Relaxed structures: P63/mmc Mg(10-10) on P21/c TaON(100)

5 cells of Mg(10-10) on 3 of TaON(100), with [0001] along [001]; the film is strained by −1.2% and −3.9% in the plane and +1.8% along its normal. The learned potential PET-MAD placed the film on the substrate, for up to three pairs of terminations. DFT then relaxed up to 6 Å on each side of the interface, with the rest of the substrate held and the rest of the film rigid, and the same atoms of each slab alone.

The interface (Mg50N48O48Ta48), relaxed in r2SCAN+rVV10:
194
Lattice="0 5.1739 0 -15.094 0 0 0 0 46.08" pbc="T T F"
O -13.925 0.209 6.942
O -8.894 0.209 6.942
O -3.862 0.209 6.942
O -13.745 2.797 6.942
O -8.714 2.797 6.942
O -3.683 2.797 6.942
Ta -12.937 1.401 8.084
Ta -7.905 1.401 8.084
Ta -2.874 1.401 8.084
Ta -14.736 3.987 8.087
Ta -9.705 3.987 8.087
Ta -4.674 3.987 8.087
N -11.327 0.172 8.675
N -6.296 0.172 8.675
N -1.264 0.172 8.675
N -11.315 2.757 8.677
N -6.283 2.757 8.677
N -1.252 2.757 8.677
N -13.799 0.059 9.429
N -8.768 0.059 9.429
N -3.737 0.059 9.429
N -13.874 2.645 9.43
N -8.843 2.645 9.43
N -3.812 2.645 9.43
Ta -10.34 1.399 10.044
Ta -5.309 1.399 10.044
Ta -0.277 1.399 10.044
Ta -12.301 3.986 10.042
Ta -7.27 3.986 10.042
Ta -2.238 3.986 10.042
O -11.699 2.288 11.17
O -6.667 2.288 11.17
O -1.636 2.288 11.17
O -10.943 4.875 11.169
O -5.911 4.875 11.169
O -0.88 4.875 11.169
O -14.236 1.373 11.823
O -9.205 1.373 11.823
O -4.174 1.373 11.823
O -13.435 3.96 11.821
O -8.403 3.96 11.821
O -3.372 3.96 11.821
Ta -12.803 2.242 12.926
Ta -7.772 2.242 12.926
Ta -2.74 2.242 12.926
Ta -14.869 4.829 12.926
Ta -9.838 4.829 12.926
Ta -4.807 4.829 12.926
N -11.352 0.995 13.658
N -6.321 0.995 13.658
N -1.29 0.995 13.658
N -11.289 3.582 13.658
N -6.257 3.582 13.658
N -1.226 3.582 13.658
N -13.804 0.886 14.217
N -8.773 0.886 14.217
N -3.742 0.886 14.217
N -13.868 3.473 14.217
N -8.837 3.473 14.217
N -3.805 3.473 14.217
Ta -10.287 2.226 14.948
Ta -5.256 2.226 14.948
Ta -0.225 2.226 14.948
Ta -12.354 4.813 14.948
Ta -7.322 4.813 14.948
Ta -2.291 4.813 14.948
O -10.926 0.496 16.072
O -5.895 0.496 16.072
O -0.864 0.496 16.072
O -11.715 3.083 16.072
O -6.683 3.083 16.072
O -1.652 3.083 16.072
O -14.23 2.208 16.69
O -9.199 2.208 16.69
O -4.168 2.208 16.69
O -13.442 4.795 16.69
O -8.411 4.795 16.69
O -3.379 4.795 16.69
Ta -14.869 0.478 17.814
Ta -9.838 0.478 17.814
Ta -4.807 0.478 17.814
Ta -12.803 3.065 17.814
Ta -7.772 3.065 17.814
Ta -2.74 3.065 17.814
N -11.352 1.818 18.545
N -6.321 1.818 18.545
N -1.29 1.818 18.545
N -11.289 4.405 18.545
N -6.257 4.405 18.545
N -1.226 4.405 18.545
N -13.804 1.709 19.105
N -8.773 1.709 19.105
N -3.742 1.709 19.105
N -13.868 4.296 19.105
N -8.837 4.296 19.105
N -3.805 4.296 19.105
Ta -12.354 0.463 19.836
Ta -7.322 0.463 19.836
Ta -2.291 0.463 19.836
Ta -10.287 3.049 19.836
Ta -5.256 3.049 19.836
Ta -0.225 3.049 19.836
O -6.69 3.912 20.949
O -10.928 1.327 20.957
O -5.885 1.326 20.951
O -0.871 1.333 20.969
O -11.725 3.916 20.954
O -1.645 3.921 20.967
O -13.477 0.426 21.587
O -8.441 0.424 21.575
O -3.392 0.429 21.587
O -14.215 3.006 21.588
O -9.177 3.006 21.574
O -4.136 3.016 21.58
Ta -14.855 1.347 22.721
Ta -9.813 1.347 22.706
Ta -4.783 1.346 22.693
Ta -12.824 3.934 22.708
Ta -7.799 3.936 22.704
Ta -2.742 3.934 22.713
N -11.288 0.062 23.348
N -6.264 0.063 23.322
N -11.353 2.649 23.341
N -6.33 2.643 23.321
N -1.228 0.071 23.402
N -1.289 2.648 23.396
N -13.822 0.034 24.112
N -8.79 0.043 24.106
N -3.764 0.027 24.093
N -13.838 2.62 24.109
N -8.803 2.62 24.107
N -3.776 2.619 24.087
Ta -12.308 1.343 24.622
Ta -7.268 1.34 24.622
Ta -10.282 3.925 24.631
Ta -5.28 3.924 24.608
Ta -2.273 1.344 24.69
Ta -0.223 3.926 24.66
O -6.212 0.098 25.918
O -6.243 2.612 25.923
O -11.412 2.666 25.949
O -11.365 0.067 25.968
O -1.428 0.017 26.059
O -1.432 2.684 26.051
Mg -3.046 3.942 26.726
Mg -12.619 3.964 26.931
Mg -4.999 1.364 27.04
Mg -6.637 3.954 27.316
Mg -11.007 1.398 27.505
Mg -0.338 3.945 27.452
Mg -9.498 4.014 27.497
Mg -1.873 1.354 27.73
Mg -8.11 1.393 28.346
Mg -13.913 1.357 28.357
Mg -4.843 3.924 29.714
Mg -11.037 3.917 29.918
Mg -1.905 3.927 29.928
Mg -13.963 3.933 30.073
Mg -7.907 3.945 30.09
Mg -3.417 1.339 30.846
Mg -6.37 1.346 30.873
Mg -0.428 1.342 30.944
Mg -12.466 1.338 31.012
Mg -9.471 1.34 31.017
Mg -12.465 3.928 32.799
Mg -9.446 3.928 32.799
Mg -6.427 3.928 32.799
Mg -3.408 3.928 32.799
Mg -0.389 3.928 32.799
Mg -13.974 1.341 33.769
Mg -10.955 1.341 33.769
Mg -7.936 1.341 33.769
Mg -4.918 1.341 33.769
Mg -1.899 1.341 33.769
Mg -13.977 3.928 35.584
Mg -10.959 3.928 35.584
Mg -7.94 3.928 35.584
Mg -4.921 3.928 35.584
Mg -1.902 3.928 35.584
Mg -12.468 1.34 36.532
Mg -9.449 1.34 36.532
Mg -6.43 1.34 36.532
Mg -3.411 1.34 36.532
Mg -0.392 1.34 36.532
Mg -12.471 3.926 38.407
Mg -9.452 3.926 38.407
Mg -6.433 3.926 38.407
Mg -3.415 3.926 38.407
Mg -0.396 3.926 38.407
Mg -13.98 1.339 39.277
Mg -10.961 1.339 39.277
Mg -7.942 1.339 39.277
Mg -4.923 1.339 39.277
Mg -1.904 1.339 39.277

The strained slab of P63/mmc Mg(10-10) alone (Mg50), relaxed in r2SCAN+rVV10:
50
Lattice="0 5.1739 0 -15.094 0 0 0 0 25.6" pbc="T T F"
Mg -12.46 3.918 6.65
Mg -9.442 3.918 6.65
Mg -6.423 3.918 6.65
Mg -3.404 3.918 6.65
Mg -0.385 3.918 6.65
Mg -13.97 1.331 7.566
Mg -10.951 1.331 7.566
Mg -7.932 1.331 7.566
Mg -4.913 1.331 7.566
Mg -1.894 1.331 7.566
Mg -13.97 3.918 9.474
Mg -10.951 3.918 9.474
Mg -7.932 3.918 9.474
Mg -4.913 3.918 9.474
Mg -1.894 3.918 9.474
Mg -12.46 1.331 10.456
Mg -9.441 1.331 10.456
Mg -6.423 1.331 10.456
Mg -3.404 1.331 10.456
Mg -0.385 1.331 10.456
Mg -12.46 3.918 12.315
Mg -9.441 3.918 12.315
Mg -6.422 3.918 12.315
Mg -3.404 3.918 12.315
Mg -0.385 3.918 12.315
Mg -13.969 1.331 13.284
Mg -10.95 1.331 13.284
Mg -7.932 1.331 13.284
Mg -4.913 1.331 13.284
Mg -1.894 1.331 13.284
Mg -13.973 3.918 15.1
Mg -10.954 3.918 15.1
Mg -7.935 3.918 15.1
Mg -4.916 3.918 15.1
Mg -1.897 3.918 15.1
Mg -12.463 1.33 16.048
Mg -9.444 1.33 16.048
Mg -6.425 1.33 16.048
Mg -3.406 1.33 16.048
Mg -0.388 1.33 16.048
Mg -12.466 3.917 17.923
Mg -9.448 3.917 17.923
Mg -6.429 3.917 17.923
Mg -3.41 3.917 17.923
Mg -0.391 3.917 17.923
Mg -13.975 1.33 18.793
Mg -10.956 1.33 18.793
Mg -7.937 1.33 18.793
Mg -4.919 1.33 18.793
Mg -1.9 1.33 18.793
